Relaxed surfaces of Er2CuAl (Fm-3m)

Miller indices refer to the conventional cell with roughly a = 7.0 Å. A slab's termination, or an adsorbate's site, needn't be the most stable one. Unless it was free, the lattice is the bulk crystal's, which may come from another functional.

A (110) slab with N added as an adsorbate (3 Al, 3 Cu, 6 Er and 1 N atoms), relaxed in RPBE with the first 8 atoms held:
13
Lattice="5.0499 0 0 0 7.1417 0 0 0 20.3299" pbc="T T F"
Al 0 3.571 6.245
Er 2.525 1.813 6.434
Er 2.525 5.329 6.434
Cu 0 0 6.739
Al 2.525 0 8.915
Er 0 1.785 8.915
Cu 2.525 3.571 8.915
Er 0 5.356 8.915
Cu 0.176 0.001 11.065
Al 0.251 3.567 11.439
Er 2.613 1.808 11.571
Er 2.612 5.329 11.568
N 1.822 3.569 12.442

A (110) slab with N added as an adsorbate (3 Al, 3 Cu, 6 Er and 1 N atoms), relaxed in RPBE with the first 8 atoms held:
13
Lattice="5.0499 0 0 0 7.1417 0 0 0 20.3299" pbc="T T F"
Al 0 3.571 6.245
Er 2.525 1.813 6.434
Er 2.525 5.329 6.434
Cu 0 0 6.739
Al 2.525 0 8.915
Er 0 1.785 8.915
Cu 2.525 3.571 8.915
Er 0 5.356 8.915
Cu 4.991 0.153 11.173
Er 2.504 1.777 11.34
N 0.103 5.356 11.288
Er 2.454 5.295 11.398
Al 4.992 3.49 11.505

A (110) slab (3 Al, 3 Cu and 6 Er atoms), relaxed in RPBE with the first 8 atoms held:
12
Lattice="5.0499 0 0 0 7.1417 0 0 0 20.3299" pbc="T T F"
Al 0 3.571 6.245
Er 2.525 1.813 6.434
Er 2.525 5.329 6.434
Cu 0 0 6.739
Al 2.525 0 8.915
Er 0 1.785 8.915
Cu 2.525 3.571 8.915
Er 0 5.356 8.915
Cu 0.018 0 11.075
Er 2.534 1.811 11.388
Er 2.534 5.33 11.388
Al 0.011 3.571 11.595
